Relaxed structures from a DFT study of F on C's site at the Si core of the basal 30° Shockley partial in SiC (P63mc)

They can include metastable forms and reference structures, such as a clean host or a free molecule. Learned potentials proposed many of the starting structures, and made any amorphous part.

The defect in the dipole's cell (C447FSi448, charge +1), relaxed in r2SCAN:
896
Lattice="19.1785 -20.1684 -0.681 18.2296 20.1684 0.7312 0 0 12.3107" pbc="T T T"
C 20.745 -0.307 0.034
Si 11.87 0.265 0.049
Si 17.152 0.312 0.04
Si 20.833 -2.196 0.148
C 15.402 -0.329 0.093
C 17.264 -17.958 0.187
Si 20.832 -17.334 0.193
C 20.885 -15.444 0.247
Si 19.108 -4.727 0.237
C 19.066 -2.83 0.169
C 24.443 -2.795 0.2
Si 15.495 -2.218 0.198
Si 26.202 -2.112 0.204
C 15.549 -15.434 0.278
Si 19.112 -14.81 0.256
C 19.139 -12.915 0.289
C 24.501 -12.93 0.317
Si 15.584 -12.287 0.32
Si 20.924 -12.293 0.292
C 15.592 -10.402 0.323
C 20.931 -10.401 0.306
Si 17.369 -9.772 0.303
Si 22.712 -9.769 0.329
C 17.363 -7.879 0.289
C 22.705 -7.866 0.326
Si 15.583 -7.259 0.301
Si 20.918 -7.246 0.293
C 15.565 -5.374 0.276
C 20.901 -5.351 0.255
Si 13.783 -4.754 0.314
Si 24.476 -4.698 0.291
C 13.746 -2.861 0.279
Si 10.25 -2.317 0.338
C 13.804 -12.901 0.356
C 10.257 -10.385 0.422
C 26.288 -10.408 0.391
Si 12.037 -9.77 0.372
C 12.034 -7.889 0.355
Si 10.253 -7.281 0.415
Si 26.286 -7.221 0.403
C 10.25 -5.41 0.421
C 26.282 -5.3 0.376
Si 28.071 -9.776 0.456
C 28.066 -7.86 0.484
Si 8.479 -4.782 0.495
Si 29.891 -4.698 0.549
C 8.487 -2.905 0.536
C 31.666 -5.349 0.601
C 29.917 -2.796 0.614
Si 4.996 -2.221 0.65
Si 8.666 0.247 0.593
C 3.217 -2.844 0.665
Si 31.741 -2.189 0.693
C 5.071 -0.328 0.748
C 31.856 -0.295 0.833
Si 3.322 0.311 0.776
Si 35.415 0.321 0.835
Si 30.112 0.351 0.891
C 3.422 2.201 0.873
Si 7.049 2.785 0.939
C 8.848 2.113 0.991
C 30.195 2.247 1.004
Si 33.736 2.846 0.953
C 7.09 4.682 0.998
Si 5.302 5.334 0.965
Si 7.112 7.854 1.044
Si 28.482 2.991 1.097
C 28.49 4.842 1.14
Si 10.699 5.293 1.125
Si 32.016 5.377 1.058
C 10.691 7.208 1.127
Si 26.71 5.433 1.226
C 26.707 7.306 1.225
Si 12.473 7.85 1.209
Si 28.488 7.912 1.163
C 12.464 9.751 1.22
Si 24.926 10.405 1.223
C 24.928 12.285 1.221
Si 25.218 0.485 1.33
C 25 2.34 1.252
C 12.499 4.682 1.261
C 23.178 4.773 1.314
Si 16.079 5.349 1.329
Si 21.401 5.384 1.339
C 16.054 7.245 1.285
C 21.382 7.272 1.307
Si 17.828 7.877 1.305
Si 23.152 7.905 1.28
C 17.818 9.766 1.293
C 23.149 9.782 1.263
Si 14.248 10.388 1.264
Si 19.596 10.401 1.291
C 14.251 12.291 1.284
C 19.602 12.294 1.299
Si 12.471 12.921 1.251
Si 17.826 12.916 1.308
Si 23.157 12.912 1.268
C 17.849 14.805 1.34
C 23.172 14.794 1.3
Si 16.078 15.438 1.34
Si 21.408 15.432 1.336
C 14.344 2.189 1.425
C 19.714 2.216 1.429
Si 12.526 2.784 1.356
Si 17.921 2.838 1.429
Si 23.221 2.896 1.35
C 17.869 4.726 1.359
C 16.126 17.334 1.4
Si 17.918 17.964 1.417
Si 19.822 0.323 1.545
C 17.996 19.859 1.494
C 18.074 -0.32 1.583
C 23.471 -0.273 1.57
Si 14.456 0.298 1.604
C 19.927 -17.96 1.717
Si 18.163 -17.329 1.734
C 16.401 -2.845 1.737
C 21.761 -2.81 1.711
Si 18.157 -2.209 1.693
Si 23.538 -2.17 1.707
C 12.667 -0.351 1.697
C 18.213 -15.44 1.789
Si 16.445 -14.805 1.817
Si 21.791 -14.818 1.796
C 16.47 -12.913 1.849
C 21.818 -12.919 1.829
Si 18.251 -12.291 1.832
C 18.26 -10.402 1.841
Si 20.038 -9.771 1.842
C 14.695 -7.879 1.848
C 20.031 -7.873 1.831
Si 18.248 -7.253 1.821
C 18.229 -5.363 1.787
C 23.583 -5.346 1.828
Si 16.443 -4.738 1.797
Si 21.788 -4.716 1.786
Si 12.831 -2.233 1.81
Si 12.924 -12.271 1.906
Si 23.606 -12.3 1.853
C 12.927 -10.395 1.902
C 23.609 -10.401 1.874
Si 14.702 -9.77 1.865
Si 25.394 -9.77 1.92
C 25.388 -7.854 1.931
Si 12.914 -7.263 1.883
Si 23.595 -7.245 1.868
C 12.896 -5.377 1.868
Si 11.114 -4.756 1.944
Si 27.188 -4.677 1.918
C 27.173 -2.685 1.877
Si 9.364 -9.769 1.97
C 9.362 -7.895 1.959
Si 7.589 -7.272 2.02
Si 28.964 -7.232 2.04
C 7.597 -5.398 2.044
C 11.069 -2.83 1.952
C 28.969 -5.317 2.06
Si 5.837 -4.748 2.104
Si 7.665 -2.258 2.117
Si 27.571 0.641 2.117
Si 32.577 -4.723 2.162
C 5.875 -2.855 2.163
C 32.621 -2.825 2.228
Si 2.345 -2.208 2.215
Si 29.031 -2.148 2.157
C 7.825 -0.367 2.196
Si 34.425 -2.201 2.265
C 2.415 -0.314 2.292
Si 0.663 0.318 2.314
Si 6.024 0.286 2.277
C 29.175 -0.279 2.431
C 34.506 -0.306 2.361
Si 32.746 0.33 2.393
C 6.124 2.173 2.445
Si 4.342 2.817 2.429
C 32.835 2.219 2.486
Si 31.085 2.862 2.55
C 4.393 4.711 2.488
Si 9.781 2.725 2.621
C 9.792 4.643 2.627
C 31.12 4.75 2.602
Si 8.001 5.305 2.561
C 8.008 7.218 2.588
C 27.614 2.398 2.664
Si 29.368 5.424 2.678
C 29.375 7.3 2.694
Si 9.793 7.843 2.656
C 9.787 9.751 2.684
Si 11.569 10.388 2.749
Si 25.854 2.928 2.786
C 25.821 4.796 2.791
Si 13.397 5.327 2.801
Si 24.052 5.407 2.837
C 13.377 7.229 2.763
C 24.042 7.288 2.817
Si 15.155 7.865 2.812
Si 20.493 7.888 2.845
Si 25.816 7.911 2.771
C 15.144 9.758 2.808
C 20.485 9.772 2.829
C 25.814 9.782 2.754
Si 16.925 10.394 2.829
Si 22.261 10.407 2.807
C 11.567 12.299 2.776
C 16.93 12.291 2.843
C 22.266 12.293 2.809
Si 15.151 12.914 2.832
Si 20.494 12.917 2.838
C 11.609 2.135 2.898
C 22.371 2.233 2.918
C 15.194 4.712 2.869
C 20.531 4.737 2.891
Si 18.746 5.362 2.891
C 18.722 7.255 2.851
C 15.173 14.808 2.863
C 20.514 14.803 2.87
Si 18.747 15.436 2.888
C 18.791 17.33 2.945
Si 22.481 0.345 3.046
C 17.043 2.206 2.978
Si 15.242 2.823 2.952
Si 20.581 2.851 2.95
C 15.411 -0.334 3.135
C 20.732 -0.309 3.099
Si 17.156 0.311 3.093
C 19.062 -2.832 3.246
Si 20.825 -2.199 3.223
C 17.264 -17.957 3.262
Si 20.834 -17.335 3.268
C 20.886 -15.444 3.324
Si 19.112 -14.811 3.333
C 15.566 -5.375 3.349
C 20.899 -5.355 3.329
Si 19.106 -4.729 3.315
C 13.747 -2.866 3.335
C 24.441 -2.831 3.302
Si 15.496 -2.222 3.262
Si 11.794 0.255 3.298
C 15.549 -15.434 3.353
C 13.805 -12.902 3.433
C 19.14 -12.915 3.366
C 24.499 -12.927 3.394
Si 15.585 -12.287 3.395
Si 20.924 -12.294 3.369
C 15.592 -10.403 3.398
C 20.931 -10.401 3.383
Si 12.037 -9.771 3.447
Si 17.369 -9.773 3.38
Si 22.712 -9.772 3.407
C 12.034 -7.89 3.432
C 17.363 -7.879 3.364
C 22.706 -7.869 3.404
Si 15.583 -7.26 3.378
Si 20.918 -7.25 3.368
Si 13.784 -4.756 3.385
Si 24.457 -4.739 3.376
Si 26.244 -2.428 3.434
C 10.256 -10.386 3.499
C 26.288 -10.409 3.468
Si 28.072 -9.779 3.534
Si 10.253 -7.283 3.483
Si 26.285 -7.233 3.482
C 10.249 -5.413 3.491
C 26.281 -5.308 3.461
C 28.068 -7.863 3.562
Si 8.476 -4.788 3.584
Si 29.89 -4.706 3.634
C 8.475 -2.915 3.646
Si 10.23 -2.315 3.599
C 31.666 -5.352 3.679
C 3.218 -2.844 3.736
C 29.919 -2.803 3.698
Si 4.998 -2.221 3.719
F 26.024 -0.695 3.677
Si 31.739 -2.187 3.773
C 5.08 -0.327 3.792
Si 3.326 0.311 3.833
Si 8.594 0.262 3.842
C 31.821 -0.292 3.915
Si 35.415 0.321 3.909
C 3.425 2.201 3.947
Si 30.052 0.354 3.982
Si 7.035 2.8 4.024
Si 33.735 2.846 4.028
Si 5.299 5.339 4.044
C 8.812 2.137 4.087
C 30.19 2.238 4.092
C 7.082 4.692 4.077
Si 32.017 5.376 4.134
Si 7.111 7.853 4.122
C 10.22 -0.506 4.161
Si 28.47 2.93 4.201
C 28.481 4.803 4.228
Si 10.701 5.293 4.199
C 10.691 7.208 4.203
Si 28.487 7.912 4.241
C 12.505 4.686 4.332
Si 26.711 5.421 4.306
C 26.708 7.298 4.302
Si 12.474 7.848 4.285
C 12.465 9.75 4.296
C 23.149 9.779 4.34
Si 14.249 10.387 4.341
Si 24.925 10.405 4.3
C 24.928 12.285 4.297
Si 12.472 12.918 4.33
Si 23.157 12.912 4.343
C 25.016 2.192 4.366
Si 12.539 2.794 4.428
Si 23.222 2.857 4.438
C 17.867 4.724 4.437
C 23.191 4.743 4.394
Si 16.077 5.348 4.407
Si 21.406 5.371 4.418
C 16.053 7.244 4.363
C 21.387 7.262 4.385
Si 17.828 7.876 4.382
Si 23.153 7.902 4.358
C 17.817 9.765 4.37
Si 19.596 10.401 4.369
C 14.251 12.29 4.361
C 19.602 12.293 4.377
Si 17.826 12.915 4.386
C 17.849 14.805 4.417
C 23.173 14.794 4.373
Si 16.079 15.437 4.417
Si 21.408 15.433 4.411
C 14.361 2.19 4.497
C 19.711 2.214 4.506
Si 17.918 2.835 4.507
C 16.127 17.333 4.475
Si 17.919 17.964 4.493
C 23.339 -0.322 4.624
Si 19.806 0.321 4.618
C 17.995 19.859 4.571
C 18.052 -0.32 4.659
Si 14.54 0.297 4.666
Si 25.002 0.359 4.74
C 19.93 -17.961 4.794
Si 18.165 -17.33 4.81
C 16.389 -2.842 4.814
C 21.729 -2.833 4.789
Si 18.147 -2.21 4.77
Si 23.491 -2.216 4.804
C 12.851 -0.366 4.753
C 18.213 -15.441 4.866
Si 16.445 -14.805 4.893
Si 21.788 -14.815 4.875
C 16.469 -12.912 4.927
C 21.816 -12.917 4.907
Si 18.251 -12.291 4.91
Si 23.605 -12.301 4.932
C 18.259 -10.402 4.918
Si 14.708 -9.775 4.942
Si 20.038 -9.772 4.919
C 14.706 -7.892 4.925
C 20.03 -7.874 4.909
Si 18.246 -7.254 4.898
C 12.93 -5.417 4.945
C 18.225 -5.364 4.864
C 23.576 -5.353 4.916
Si 16.438 -4.737 4.874
Si 21.775 -4.731 4.867
Si 12.876 -2.26 4.883
Si 12.925 -12.27 4.982
C 12.928 -10.394 4.979
C 23.609 -10.402 4.953
Si 9.365 -9.765 5.047
Si 25.393 -9.773 4.999
C 9.364 -7.887 5.037
C 25.387 -7.858 5.011
Si 12.931 -7.284 4.96
Si 23.594 -7.25 4.952
Si 11.155 -4.835 5.018
Si 27.202 -4.725 5.039
C 11.17 -3.007 5.021
C 27.207 -2.813 4.987
Si 7.587 -7.274 5.098
Si 28.972 -7.247 5.121
C 7.59 -5.402 5.124
C 28.983 -5.344 5.143
Si 5.828 -4.754 5.183
Si 32.581 -4.726 5.239
C 5.842 -2.868 5.243
Si 7.602 -2.25 5.199
Si 29.032 -2.165 5.243
C 32.629 -2.829 5.301
Si 2.352 -2.209 5.292
Si 34.429 -2.202 5.339
C 7.614 -0.357 5.296
C 2.434 -0.314 5.368
C 34.512 -0.306 5.43
Si 0.671 0.317 5.389
Si 5.927 0.302 5.369
C 29.139 -0.277 5.509
Si 32.757 0.331 5.455
C 6.1 2.187 5.526
Si 4.332 2.829 5.509
C 32.84 2.22 5.56
Si 31.091 2.864 5.622
C 4.387 4.718 5.566
Si 8.003 5.305 5.638
Si 9.8 2.738 5.689
C 9.798 4.65 5.704
C 31.123 4.752 5.677
Si 29.372 5.426 5.745
C 8.008 7.217 5.666
Si 9.794 7.842 5.734
C 27.591 2.366 5.757
C 13.375 7.226 5.841
C 29.377 7.3 5.765
Si 25.817 7.91 5.845
C 9.788 9.749 5.762
C 25.815 9.783 5.83
Si 11.572 10.383 5.827
C 10.246 -0.514 5.901
Si 25.847 2.924 5.891
C 15.192 4.711 5.95
C 25.818 4.789 5.861
Si 13.394 5.323 5.882
Si 24.05 5.402 5.917
C 18.723 7.255 5.927
C 24.042 7.284 5.893
Si 15.154 7.863 5.89
Si 20.494 7.886 5.922
C 15.143 9.757 5.886
C 20.486 9.771 5.905
Si 16.925 10.393 5.907
Si 22.261 10.406 5.884
C 11.573 12.29 5.855
C 16.93 12.29 5.92
C 22.267 12.294 5.886
Si 15.152 12.913 5.91
Si 20.494 12.917 5.915
C 15.175 14.806 5.94
C 20.516 14.804 5.947
C 11.64 2.153 5.958
C 22.363 2.222 6.005
Si 15.238 2.822 6.033
Si 20.577 2.849 6.03
C 20.531 4.734 5.97
Si 18.746 5.362 5.967
Si 18.748 15.437 5.965
C 18.794 17.331 6.021
C 25.943 -0.301 6.147
C 17.04 2.205 6.059
C 15.401 -0.33 6.246
C 20.699 -0.319 6.181
Si 11.871 0.265 6.204
Si 17.149 0.311 6.191
Si 22.431 0.331 6.154
Si 27.592 0.557 6.158
C 17.265 -17.958 6.339
Si 20.832 -17.335 6.348
C 19.051 -2.837 6.323
Si 20.811 -2.208 6.306
C 15.55 -15.434 6.43
C 20.885 -15.444 6.403
Si 19.111 -14.811 6.411
C 19.139 -12.915 6.444
Si 20.924 -12.294 6.448
C 17.363 -7.879 6.444
Si 20.916 -7.252 6.449
C 15.565 -5.374 6.43
C 20.895 -5.36 6.412
Si 19.102 -4.733 6.394
C 13.746 -2.862 6.433
C 24.43 -2.819 6.373
Si 15.494 -2.219 6.352
Si 26.205 -2.17 6.424
C 13.806 -12.901 6.509
C 24.501 -12.931 6.472
Si 15.585 -12.287 6.474
C 15.593 -10.402 6.478
C 20.931 -10.402 6.462
C 26.287 -10.411 6.547
Si 12.037 -9.77 6.526
Si 17.369 -9.772 6.458
Si 22.712 -9.772 6.487
C 12.034 -7.889 6.51
C 22.704 -7.87 6.486
Si 15.583 -7.26 6.456
C 26.276 -5.33 6.549
Si 13.783 -4.754 6.468
Si 24.47 -4.72 6.458
Si 10.251 -2.317 6.493
C 10.256 -10.386 6.575
Si 28.072 -9.781 6.613
C 28.068 -7.868 6.642
Si 10.253 -7.281 6.57
Si 26.283 -7.238 6.568
C 10.25 -5.41 6.576
Si 8.479 -4.782 6.65
Si 29.901 -4.712 6.712
C 8.487 -2.905 6.691
Si 8.667 0.247 6.748
C 31.674 -5.356 6.757
C 3.217 -2.844 6.82
C 29.941 -2.812 6.769
Si 4.996 -2.221 6.805
Si 31.756 -2.195 6.846
C 5.071 -0.328 6.904
Si 3.322 0.311 6.931
C 31.875 -0.3 6.982
Si 35.416 0.321 6.984
C 3.422 2.201 7.028
Si 30.141 0.342 7.053
C 8.848 2.113 7.146
Si 7.049 2.784 7.094
Si 33.737 2.846 7.104
Si 5.302 5.333 7.121
C 30.2 2.241 7.163
C 7.09 4.682 7.153
Si 32.018 5.378 7.21
Si 7.111 7.852 7.2
Si 28.485 2.979 7.275
C 28.491 4.832 7.299
Si 10.699 5.293 7.28
C 10.691 7.208 7.283
Si 28.488 7.912 7.315
C 12.5 4.682 7.416
Si 26.712 5.425 7.38
C 16.053 7.245 7.44
C 26.708 7.3 7.375
Si 12.474 7.848 7.364
Si 23.153 7.901 7.435
C 12.466 9.749 7.375
C 17.818 9.765 7.447
C 23.149 9.779 7.417
Si 14.25 10.386 7.419
Si 19.596 10.4 7.446
Si 24.925 10.405 7.377
C 14.254 12.288 7.439
C 24.927 12.284 7.375
Si 12.475 12.916 7.408
Si 23.157 12.912 7.423
C 24.996 2.252 7.461
Si 12.526 2.784 7.512
Si 23.221 2.871 7.526
C 17.868 4.726 7.514
C 23.182 4.754 7.472
Si 16.078 5.349 7.484
Si 21.403 5.376 7.497
C 21.384 7.266 7.463
Si 17.828 7.877 7.46
C 19.602 12.293 7.454
Si 17.826 12.915 7.463
C 17.85 14.805 7.494
C 23.172 14.794 7.455
Si 16.079 15.437 7.494
Si 21.408 15.432 7.491
C 14.345 2.189 7.58
C 19.708 2.215 7.585
Si 17.918 2.838 7.584
C 16.127 17.333 7.552
Si 17.919 17.964 7.57
C 17.996 19.859 7.645
C 18.059 -0.323 7.738
C 23.338 -0.301 7.708
Si 19.8 0.321 7.704
Si 25.065 0.357 7.653
Si 14.457 0.298 7.76
C 19.927 -17.961 7.872
Si 18.163 -17.33 7.888
C 18.212 -15.441 7.944
C 18.226 -5.366 7.944
Si 21.779 -4.725 7.945
C 16.396 -2.847 7.893
C 21.729 -2.828 7.866
Si 18.149 -2.212 7.85
Si 23.494 -2.189 7.873
C 12.668 -0.351 7.852
Si 16.445 -14.805 7.971
Si 21.79 -14.819 7.952
C 16.469 -12.913 8.004
C 21.817 -12.919 7.985
Si 18.251 -12.291 7.988
Si 23.605 -12.301 8.009
C 18.259 -10.403 7.996
C 23.608 -10.403 8.031
Si 14.704 -9.768 8.02
Si 20.037 -9.772 7.998
C 14.696 -7.878 8.003
C 20.03 -7.875 7.989
Si 12.914 -7.263 8.038
Si 18.247 -7.255 7.977
Si 23.596 -7.242 8.031
C 12.896 -5.377 8.023
C 23.58 -5.343 7.995
Si 16.441 -4.74 7.953
C 27.208 -2.735 8.007
Si 12.831 -2.233 7.965
Si 12.926 -12.268 8.059
C 12.929 -10.392 8.057
Si 9.364 -9.768 8.124
Si 25.392 -9.773 8.079
C 9.362 -7.894 8.114
C 25.385 -7.861 8.092
Si 11.115 -4.755 8.099
Si 27.194 -4.674 8.086
C 11.069 -2.83 8.107
Si 7.589 -7.272 8.174
Si 28.968 -7.236 8.198
C 7.597 -5.398 8.199
C 28.976 -5.328 8.217
Si 5.837 -4.748 8.259
Si 32.583 -4.726 8.319
C 5.875 -2.855 8.318
Si 7.665 -2.258 8.273
Si 29.058 -2.164 8.308
C 32.631 -2.828 8.383
Si 2.344 -2.208 8.37
Si 34.432 -2.202 8.42
C 7.825 -0.367 8.351
C 2.415 -0.314 8.447
Si 6.023 0.286 8.433
C 34.521 -0.307 8.513
Si 0.662 0.318 8.468
Si 32.768 0.331 8.544
Si 27.649 0.561 8.506
C 29.28 -0.296 8.598
C 6.124 2.173 8.601
C 32.845 2.22 8.638
Si 4.342 2.817 8.585
C 4.393 4.71 8.643
Si 31.098 2.868 8.702
Si 8.001 5.304 8.717
C 8.008 7.217 8.744
C 27.623 2.383 8.835
Si 9.781 2.724 8.777
C 9.792 4.643 8.783
C 31.126 4.756 8.753
Si 29.377 5.435 8.827
C 29.379 7.307 8.844
Si 9.793 7.843 8.812
C 9.788 9.749 8.841
C 25.83 4.802 8.938
C 13.377 7.228 8.918
Si 25.818 7.913 8.922
C 25.815 9.784 8.907
Si 11.571 10.385 8.905
C 11.57 12.295 8.932
Si 25.856 2.935 8.962
C 15.194 4.712 9.025
C 20.528 4.738 9.047
Si 13.397 5.327 8.957
Si 18.745 5.363 9.046
Si 24.055 5.406 8.993
C 18.721 7.256 9.005
C 24.043 7.288 8.971
Si 15.155 7.864 8.968
Si 20.492 7.888 9
C 15.144 9.757 8.964
C 20.485 9.772 8.983
Si 16.925 10.394 8.985
Si 22.261 10.407 8.961
C 16.931 12.291 8.998
C 22.266 12.293 8.964
Si 15.153 12.913 8.988
Si 20.494 12.917 8.993
C 15.177 14.806 9.019
C 20.514 14.803 9.025
Si 18.747 15.436 9.043
C 26.069 -0.244 9.148
C 11.609 2.135 9.054
C 17.042 2.205 9.134
C 22.354 2.232 9.083
Si 15.241 2.823 9.108
Si 20.575 2.852 9.109
C 18.79 17.33 9.1
Si 22.436 0.338 9.221
C 15.41 -0.334 9.294
C 20.698 -0.313 9.261
Si 17.155 0.311 9.254
C 17.266 -17.958 9.418
Si 20.833 -17.335 9.424
C 19.052 -2.835 9.404
C 24.453 -2.788 9.437
Si 15.495 -2.222 9.419
Si 20.813 -2.201 9.383
C 15.551 -15.434 9.509
C 20.885 -15.444 9.48
Si 19.111 -14.811 9.489
C 19.139 -12.915 9.522
C 24.499 -12.928 9.55
Si 20.924 -12.294 9.525
C 20.931 -10.401 9.54
Si 17.369 -9.772 9.536
C 17.363 -7.879 9.521
Si 15.583 -7.26 9.534
Si 20.917 -7.249 9.527
C 15.565 -5.374 9.506
C 20.897 -5.356 9.49
Si 13.784 -4.756 9.541
Si 19.104 -4.731 9.472
Si 24.48 -4.696 9.529
C 13.746 -2.866 9.491
Si 26.239 -2.117 9.464
Si 11.795 0.254 9.453
C 13.805 -12.9 9.588
Si 15.585 -12.286 9.551
C 15.593 -10.402 9.553
C 26.288 -10.41 9.625
Si 12.039 -9.768 9.603
Si 22.712 -9.77 9.564
C 12.035 -7.888 9.587
C 22.705 -7.867 9.563
Si 10.253 -7.282 9.639
Si 26.286 -7.223 9.638
C 10.249 -5.413 9.647
C 26.282 -5.307 9.612
C 10.258 -10.38 9.654
Si 28.071 -9.777 9.69
C 28.067 -7.862 9.718
Si 8.476 -4.788 9.739
C 31.672 -5.354 9.834
Si 29.896 -4.707 9.788
C 8.475 -2.915 9.802
Si 10.23 -2.315 9.754
C 3.217 -2.843 9.892
C 29.937 -2.81 9.852
Si 4.997 -2.221 9.874
Si 31.751 -2.188 9.928
C 5.08 -0.327 9.947
Si 3.325 0.311 9.989
Si 8.594 0.262 9.997
C 31.872 -0.294 10.074
Si 35.419 0.321 10.067
Si 30.128 0.358 10.13
C 3.425 2.2 10.103
C 8.812 2.137 10.242
C 30.209 2.249 10.241
Si 7.035 2.8 10.179
Si 33.739 2.847 10.184
C 7.082 4.692 10.232
Si 5.299 5.338 10.199
C 10.22 -0.506 10.317
Si 28.489 2.965 10.341
Si 32.019 5.379 10.289
Si 7.111 7.853 10.278
C 28.494 4.83 10.373
Si 10.701 5.293 10.354
C 10.692 7.208 10.359
Si 12.474 7.848 10.442
Si 28.49 7.919 10.393
C 24.997 2.274 10.517
C 12.505 4.686 10.487
C 23.182 4.762 10.547
Si 26.72 5.441 10.452
C 16.053 7.244 10.518
C 21.383 7.269 10.54
C 26.712 7.312 10.452
Si 17.827 7.877 10.538
Si 23.152 7.906 10.511
C 12.465 9.75 10.453
C 17.817 9.766 10.526
C 23.149 9.782 10.494
Si 14.249 10.387 10.497
Si 19.596 10.401 10.524
Si 24.926 10.406 10.455
C 14.253 12.289 10.517
C 19.602 12.294 10.532
C 24.929 12.286 10.452
Si 12.473 12.918 10.485
Si 17.826 12.915 10.542
Si 23.157 12.912 10.498
C 23.173 14.794 10.528
Si 25.111 0.384 10.623
Si 12.539 2.794 10.583
Si 23.224 2.877 10.593
C 17.866 4.725 10.593
Si 16.077 5.348 10.563
Si 21.403 5.38 10.572
C 17.85 14.805 10.573
Si 16.079 15.438 10.573
Si 21.408 15.433 10.567
C 16.127 17.333 10.633
Si 17.919 17.963 10.65
C 14.361 2.191 10.653
C 19.708 2.216 10.665
Si 17.917 2.836 10.664
C 17.998 19.858 10.728
C 18.055 -0.319 10.824
C 23.371 -0.284 10.751
Si 14.54 0.298 10.823
Si 19.81 0.323 10.786
C 21.741 -2.819 10.937
Si 18.149 -2.209 10.93
Si 23.507 -2.17 10.931
C 12.851 -0.366 10.91
C 19.93 -17.961 10.951
Si 18.164 -17.331 10.967
C 18.213 -15.441 11.022
Si 21.788 -14.814 11.03
C 18.225 -5.363 11.022
Si 16.438 -4.737 11.031
Si 21.785 -4.718 11.019
C 16.39 -2.841 10.973
Si 12.876 -2.26 11.039
Si 16.445 -14.805 11.05
C 16.469 -12.912 11.083
C 21.816 -12.916 11.062
Si 12.926 -12.267 11.138
Si 18.251 -12.291 11.066
Si 23.605 -12.3 11.087
C 12.93 -10.391 11.135
C 18.259 -10.402 11.074
C 23.61 -10.401 11.108
Si 14.708 -9.774 11.098
Si 20.037 -9.771 11.076
C 14.707 -7.891 11.081
C 20.03 -7.872 11.066
Si 12.931 -7.283 11.116
Si 18.246 -7.253 11.056
Si 23.598 -7.236 11.104
C 12.93 -5.416 11.101
C 23.585 -5.336 11.065
C 27.203 -2.733 11.081
Si 9.366 -9.764 11.203
Si 25.393 -9.768 11.155
C 9.365 -7.886 11.193
C 25.388 -7.852 11.166
Si 11.155 -4.835 11.173
Si 27.193 -4.663 11.154
C 11.17 -3.006 11.177
Si 7.588 -7.274 11.254
Si 28.966 -7.232 11.274
C 7.589 -5.402 11.28
C 28.973 -5.326 11.293
Si 5.827 -4.754 11.338
Si 32.58 -4.724 11.396
C 5.842 -2.868 11.398
Si 7.601 -2.25 11.354
Si 2.352 -2.209 11.448
Si 29.029 -2.148 11.373
C 32.627 -2.827 11.462
Si 34.428 -2.201 11.499
C 7.614 -0.357 11.451
C 2.433 -0.314 11.524
Si 0.671 0.317 11.547
Si 5.927 0.302 11.524
C 29.192 -0.263 11.621
C 34.519 -0.307 11.594
Si 32.768 0.332 11.622
C 6.099 2.187 11.681
C 32.845 2.221 11.718
Si 4.331 2.829 11.665
C 4.387 4.718 11.721
Si 9.8 2.738 11.844
Si 31.098 2.869 11.778
C 31.125 4.756 11.833
Si 8.003 5.306 11.794
C 8.009 7.218 11.822
C 27.595 2.422 11.869
C 9.798 4.65 11.86
Si 29.375 5.437 11.899
C 29.378 7.309 11.921
Si 9.794 7.843 11.89
C 9.788 9.751 11.918
Si 25.845 2.981 12.001
C 25.826 4.833 12.006
Si 13.394 5.324 12.038
C 13.375 7.227 11.997
C 24.041 7.297 12.048
Si 15.154 7.864 12.046
Si 25.818 7.915 12
C 15.143 9.757 12.042
C 25.816 9.787 11.986
Si 11.57 10.388 11.982
Si 22.261 10.408 12.039
C 11.569 12.297 12.009
C 22.267 12.295 12.042
C 10.245 -0.514 12.056
C 25.985 -0.269 12.11
Si 27.63 0.593 12.137
C 11.64 2.153 12.113
C 15.192 4.712 12.106
C 20.53 4.738 12.124
Si 18.746 5.363 12.122
Si 24.05 5.419 12.067
C 18.722 7.256 12.083
Si 20.492 7.89 12.077
C 20.486 9.774 12.061
Si 16.925 10.394 12.062
C 16.93 12.291 12.076
Si 15.152 12.914 12.065
Si 20.494 12.917 12.071
C 15.175 14.807 12.097
C 20.516 14.804 12.103
Si 18.748 15.437 12.121
C 17.04 2.206 12.216
C 22.366 2.236 12.157
Si 15.238 2.823 12.189
Si 20.581 2.851 12.185
C 18.794 17.331 12.178
Si 22.502 0.347 12.291
